Relaxed surfaces of SrBi2O6 (P-31m)

Miller indices refer to the conventional cell with roughly a = 5.5 Å, c = 5.3 Å. A slab's termination, or an adsorbate's site, needn't be the most stable one. Unless it was free, the lattice is the bulk crystal's, which may come from another functional.

A (10-11) slab with H2O added as an adsorbate (12 Bi, 2 H, 37 O and 6 Sr atoms), relaxed in r2SCAN with the first 18 atoms held:
57
Lattice="2.7855 7.2184 0 -8.3566 7.2184 0 0 0 25.063" pbc="T T F"
O -6.719 6.315 6.494
O -1.148 6.317 6.492
O 0.679 2.068 6.645
O -2.108 9.288 6.642
Bi 0.065 0.295 7.23
Bi -2.722 7.514 7.227
O -3.784 5.649 7.301
O 1.787 5.649 7.3
Sr -2.924 3.215 7.729
Sr -5.709 10.434 7.729
O 0.956 8.15 7.935
O -4.615 8.15 7.933
Bi -5.577 6.269 8.227
Bi -0.008 6.27 8.226
O -0.708 4.306 8.681
O -3.491 11.523 8.682
O -7.289 7.275 9.027
O -1.72 7.276 9.025
O -1.023 10.336 10.045
O -6.579 10.359 10.044
O -4.802 6.06 10.189
O 0.759 6.057 10.186
Bi 0.003 4.131 10.643
Bi -2.775 11.361 10.652
O -1.012 2.295 10.993
O -3.801 9.538 11.001
Sr -2.768 7.204 11.332
Sr -5.562 14.402 11.32
O -1.73 4.868 11.603
O -4.51 12.119 11.586
Bi -2.774 3.036 11.894
Bi -5.553 10.303 11.904
O -6.365 8.415 12.399
O -0.73 8.371 12.43
O -4.509 4.108 12.482
O 1.041 4.102 12.469
O 1.547 6.976 13.587
O -3.876 7.231 13.611
O -2.09 2.962 13.877
O -4.882 10.19 13.896
Bi -5.614 8.238 14.375
Bi 0 8.237 14.474
O 1.883 6.027 14.603
Sr -0.024 4.148 14.673
O -1.031 6.385 14.808
Sr -2.596 11.38 14.777
O -6.508 6.431 14.852
O -1.806 8.921 15.314
Bi -2.91 7.071 15.44
O -7.31 8.982 15.397
O -3.525 5.294 16.037
O -4.452 8.308 16.133
O 1.173 8.322 16.143
Bi -8.178 7.145 16.158
H -6.846 10.253 16.642
O 1.378 3.978 16.894
H 1.047 3.962 17.795

A (10-11) slab with H2O added as an adsorbate (12 Bi, 2 H, 37 O and 6 Sr atoms), relaxed in r2SCAN with the first 18 atoms held:
57
Lattice="2.7855 7.2184 0 -8.3566 7.2184 0 0 0 25.063" pbc="T T F"
O -6.719 6.315 6.494
O -1.148 6.317 6.492
O 0.679 2.068 6.645
O -2.108 9.288 6.642
Bi 0.065 0.295 7.23
Bi -2.722 7.514 7.227
O -3.784 5.649 7.301
O 1.787 5.649 7.3
Sr -2.924 3.215 7.729
Sr -5.709 10.434 7.729
O 0.956 8.15 7.935
O -4.615 8.15 7.933
Bi -5.577 6.269 8.227
Bi -0.008 6.27 8.226
O -0.708 4.306 8.681
O -3.491 11.523 8.682
O -7.289 7.275 9.027
O -1.72 7.276 9.025
O -1.028 10.352 10.047
O -6.576 10.345 10.058
O -4.814 6.067 10.193
O 0.765 6.055 10.182
Bi 0.006 4.13 10.644
Bi -2.783 11.362 10.654
O -1.027 2.303 10.989
O -3.817 9.54 11.003
Sr -2.774 7.21 11.338
Sr -5.551 14.413 11.297
O -1.728 4.881 11.597
O -4.509 12.124 11.596
Bi -2.774 3.062 11.897
Bi -5.558 10.31 11.927
O -0.771 8.421 12.436
O -4.506 4.136 12.484
O 1.03 4.105 12.473
O -6.422 8.439 12.46
O 1.599 7.104 13.52
O -3.913 7.213 13.618
O -2.073 2.972 13.893
O -4.829 10.163 13.885
O 1.845 6.016 14.402
Bi -5.634 8.228 14.399
Bi 0.002 8.26 14.455
Sr -0.003 4.216 14.719
O -1.053 6.422 14.698
Sr -2.6 11.414 14.766
O -6.598 6.479 14.886
O -1.8 8.938 15.334
Bi -2.904 7.095 15.426
O -7.203 9.23 15.488
O -3.506 5.316 16.029
O 1.147 8.163 16.147
O -4.458 8.317 16.134
H -6.712 9.738 16.156
Bi -5.645 13.948 16.247
O 1.645 4.76 16.644
H 1.618 4.588 17.59

A (10-11) slab with H2O added as an adsorbate (12 Bi, 2 H, 37 O and 6 Sr atoms), relaxed in r2SCAN with the first 18 atoms held:
57
Lattice="2.7855 7.2184 0 -8.3566 7.2184 0 0 0 25.063" pbc="T T F"
O -6.719 6.315 6.494
O -1.148 6.317 6.492
O 0.679 2.068 6.645
O -2.108 9.288 6.642
Bi 0.065 0.295 7.23
Bi -2.722 7.514 7.227
O -3.784 5.649 7.301
O 1.787 5.649 7.3
Sr -2.924 3.215 7.729
Sr -5.709 10.434 7.729
O 0.956 8.15 7.935
O -4.615 8.15 7.933
Bi -5.577 6.269 8.227
Bi -0.008 6.27 8.226
O -0.708 4.306 8.681
O -3.491 11.523 8.682
O -7.289 7.275 9.027
O -1.72 7.276 9.025
O -1.039 10.362 10.045
O -6.608 10.356 10.057
O -4.82 6.066 10.194
O 0.755 6.063 10.193
Bi -0.009 4.15 10.664
Bi -2.8 11.37 10.666
O -1.042 2.325 10.985
O -3.824 9.542 10.982
Sr -0.002 0.001 11.279
Sr -2.798 7.217 11.293
O -1.753 4.899 11.588
O -4.552 12.116 11.575
Bi -2.793 3.078 11.89
Bi -5.571 10.289 11.906
O -6.328 8.364 12.369
O -0.761 8.379 12.367
O -4.541 4.09 12.504
O 1.018 4.071 12.518
O 1.727 7.166 13.549
O -3.859 7.153 13.582
O -2.11 2.924 13.888
O -4.874 10.131 13.882
Bi -5.575 8.177 14.337
Bi 0.005 8.171 14.326
O -0.961 6.311 14.6
O -6.545 6.3 14.65
Sr 0.073 4.019 14.828
Sr -2.556 11.264 14.93
O -7.361 8.811 15.276
O -1.775 8.798 15.298
Bi -2.834 6.963 15.377
Bi -5.64 14.161 15.35
O -3.346 5.181 16.003
O -6.306 12.395 15.959
O -4.463 8.113 16.102
O 1.143 8.134 16.069
H -5.031 11.363 16.574
H -4.412 9.931 16.787
O -4.197 10.88 16.792

A (10-11) slab with NH3 added as an adsorbate (12 Bi, 3 H, 1 N, 36 O and 6 Sr atoms), relaxed in r2SCAN with the first 18 atoms held:
58
Lattice="2.7855 7.2184 0 -8.3566 7.2184 0 0 0 25.063" pbc="T T F"
O -6.719 6.315 6.494
O -1.148 6.317 6.492
O 0.679 2.068 6.645
O -2.108 9.288 6.642
Bi 0.065 0.295 7.23
Bi -2.722 7.514 7.227
O -3.784 5.649 7.301
O 1.787 5.649 7.3
Sr -2.924 3.215 7.729
Sr -5.709 10.434 7.729
O 0.956 8.15 7.935
O -4.615 8.15 7.933
Bi -5.577 6.269 8.227
Bi -0.008 6.27 8.226
O -0.708 4.306 8.681
O -3.491 11.523 8.682
O -7.289 7.275 9.027
O -1.72 7.276 9.025
O -1.045 10.365 10.039
O -6.605 10.357 10.066
O -4.825 6.068 10.195
O 0.756 6.064 10.193
Bi -0.007 4.15 10.665
Bi -2.806 11.371 10.667
O -1.043 2.328 10.982
O -3.83 9.544 10.995
Sr -0.003 0.005 11.279
Sr -2.801 7.218 11.287
O -1.754 4.902 11.578
O -4.555 12.117 11.586
Bi -2.796 3.082 11.883
Bi -5.573 10.291 11.924
O -6.332 8.37 12.38
O -0.771 8.385 12.356
O -4.544 4.093 12.498
O 1.015 4.074 12.525
O 1.715 7.177 13.538
O -3.871 7.136 13.567
O -2.122 2.93 13.879
O -4.876 10.122 13.909
Bi -5.579 8.161 14.35
Bi -0.01 8.177 14.317
O -6.568 6.291 14.636
O -0.958 6.299 14.579
Sr 0.071 4.013 14.836
Sr -2.575 11.247 14.918
O -7.36 8.803 15.292
O -1.795 8.776 15.286
Bi -5.659 14.166 15.342
Bi -2.837 6.923 15.351
O -3.335 5.139 15.989
O 1.996 5.213 15.977
O -4.468 8.038 16.107
O 1.133 8.165 16.054
H -4.955 11.367 16.848
H -4.275 9.885 17.048
N -4.075 10.884 17.056
H -3.801 11.134 17.998

A (10-11) slab with NH3 added as an adsorbate (12 Bi, 3 H, 1 N, 36 O and 6 Sr atoms), relaxed in r2SCAN with the first 18 atoms held:
58
Lattice="2.7855 7.2184 0 -8.3566 7.2184 0 0 0 25.063" pbc="T T F"
O -6.719 6.315 6.494
O -1.148 6.317 6.492
O 0.679 2.068 6.645
O -2.108 9.288 6.642
Bi 0.065 0.295 7.23
Bi -2.722 7.514 7.227
O -3.784 5.649 7.301
O 1.787 5.649 7.3
Sr -2.924 3.215 7.729
Sr -5.709 10.434 7.729
O 0.956 8.15 7.935
O -4.615 8.15 7.933
Bi -5.577 6.269 8.227
Bi -0.008 6.27 8.226
O -0.708 4.306 8.681
O -3.491 11.523 8.682
O -7.289 7.275 9.027
O -1.72 7.276 9.025
O -1.063 10.29 9.998
O -6.565 10.372 10.076
O -4.797 6.043 10.18
O 0.772 6.064 10.197
Bi -2.81 11.357 10.637
Bi 0.026 4.144 10.66
O -0.982 2.295 10.997
O -3.811 9.538 11.008
Sr -2.768 7.198 11.307
Sr -5.574 14.404 11.411
O -1.746 4.864 11.536
O -4.536 12.117 11.587
Bi -2.781 3.022 11.797
Bi -5.552 10.3 11.951
O -4.5 4.104 12.403
O -0.613 8.298 12.375
O -6.256 8.354 12.365
O 1.016 4.062 12.546
O -3.761 7.085 13.644
O -2.306 3.079 13.83
O 1.901 7.212 13.869
O -4.761 10.107 13.902
Bi -5.526 8.1 14.334
Bi 0.122 8.249 14.388
Sr -2.148 11.433 14.743
Sr -0.225 3.952 14.819
O -6.436 6.297 14.756
O -0.837 6.414 14.796
O -1.722 8.933 15.254
O -7.172 8.968 15.307
H -5.146 10.788 15.381
Bi -2.738 7.109 15.455
Bi -5.535 14.392 15.802
O -1.579 1.445 16.062
O 1.741 4.728 16.136
O -3.18 5.3 16.11
O -4.383 8.23 16.117
N -5.634 10.976 16.304
H -6.075 10.066 16.521
H -4.981 11.225 17.05

A (10-11) slab with NH3 added as an adsorbate (12 Bi, 3 H, 1 N, 36 O and 6 Sr atoms), relaxed in r2SCAN with the first 18 atoms held:
58
Lattice="2.7855 7.2184 0 -8.3566 7.2184 0 0 0 25.063" pbc="T T F"
O -6.719 6.315 6.494
O -1.148 6.317 6.492
O 0.679 2.068 6.645
O -2.108 9.288 6.642
Bi 0.065 0.295 7.23
Bi -2.722 7.514 7.227
O -3.784 5.649 7.301
O 1.787 5.649 7.3
Sr -2.924 3.215 7.729
Sr -5.709 10.434 7.729
O 0.956 8.15 7.935
O -4.615 8.15 7.933
Bi -5.577 6.269 8.227
Bi -0.008 6.27 8.226
O -0.708 4.306 8.681
O -3.491 11.523 8.682
O -7.289 7.275 9.027
O -1.72 7.276 9.025
O -6.602 10.369 10.029
O -1.006 10.346 10.067
O -4.793 6.055 10.184
O 0.742 6.064 10.196
Bi -0.009 4.142 10.658
Bi -2.768 11.361 10.651
O -1.023 2.312 11.013
O -3.798 9.536 10.96
Sr -2.775 7.209 11.298
Sr 2.76 7.191 11.329
O -1.741 4.881 11.613
O -4.515 12.107 11.573
Bi -2.774 3.054 11.932
Bi -5.551 10.286 11.862
O -6.319 8.372 12.307
O -0.774 8.379 12.428
O -4.529 4.094 12.504
O 1.061 4.096 12.481
O -3.878 7.181 13.56
O 1.679 7.164 13.621
O -2.12 2.934 13.934
O -4.864 10.122 13.85
Bi -5.624 8.181 14.293
Bi -0.005 8.177 14.41
O -6.572 6.308 14.603
O -1.011 6.311 14.695
Sr 0.167 4.058 14.781
Sr -2.673 11.257 14.776
O -7.403 8.85 15.168
O -1.834 8.81 15.323
Bi -2.908 6.961 15.373
Bi -5.632 14.159 15.457
O -3.57 5.218 16.006
O -6.286 12.364 15.953
O -4.551 8.109 16.095
O 1.125 8.14 16.156
H -6.216 7.407 17.275
N -7.182 7.187 17.537
H -7.216 6.344 18.098
H -7.564 7.961 18.067

A (10-11) slab (12 Bi, 36 O and 6 Sr atoms), relaxed in r2SCAN with the first 18 atoms held:
54
Lattice="2.7855 7.2184 0 -8.3566 7.2184 0 0 0 25.063" pbc="T T F"
O -6.719 6.315 6.494
O -1.148 6.317 6.492
O 0.679 2.068 6.645
O -2.108 9.288 6.642
Bi 0.065 0.295 7.23
Bi -2.722 7.514 7.227
O -3.784 5.649 7.301
O 1.787 5.649 7.3
Sr -2.924 3.215 7.729
Sr -5.709 10.434 7.729
O 0.956 8.15 7.935
O -4.615 8.15 7.933
Bi -5.577 6.269 8.227
Bi -0.008 6.27 8.226
O -0.708 4.306 8.681
O -3.491 11.523 8.682
O -7.289 7.275 9.027
O -1.72 7.276 9.025
O -6.607 10.363 10.055
O -1.036 10.363 10.055
O -4.819 6.064 10.195
O 0.751 6.064 10.194
Bi -0.012 4.151 10.665
Bi -2.797 11.369 10.666
O -1.04 2.325 10.982
O -3.827 9.544 10.982
Sr -2.792 7.221 11.285
Sr 2.778 7.22 11.285
O -1.758 4.897 11.588
O -4.543 12.116 11.587
Bi -2.787 3.072 11.904
Bi -5.573 10.291 11.904
O -6.338 8.378 12.375
O -0.765 8.377 12.374
O -4.548 4.079 12.514
O 1.023 4.08 12.514
O -3.867 7.166 13.543
O 1.704 7.166 13.544
O -2.093 2.917 13.889
O -4.879 10.137 13.888
Bi -5.579 8.173 14.342
Bi -0.008 8.171 14.342
O -6.543 6.292 14.633
O -0.97 6.292 14.635
Sr 0.127 4.008 14.84
Sr -2.661 11.227 14.839
Bi -2.864 6.928 15.341
O -7.372 8.793 15.269
O -1.802 8.793 15.268
Bi -5.65 14.147 15.341
O -3.478 5.155 15.925
O -6.263 12.373 15.925
O -4.438 8.125 16.076
O 1.133 8.126 16.077
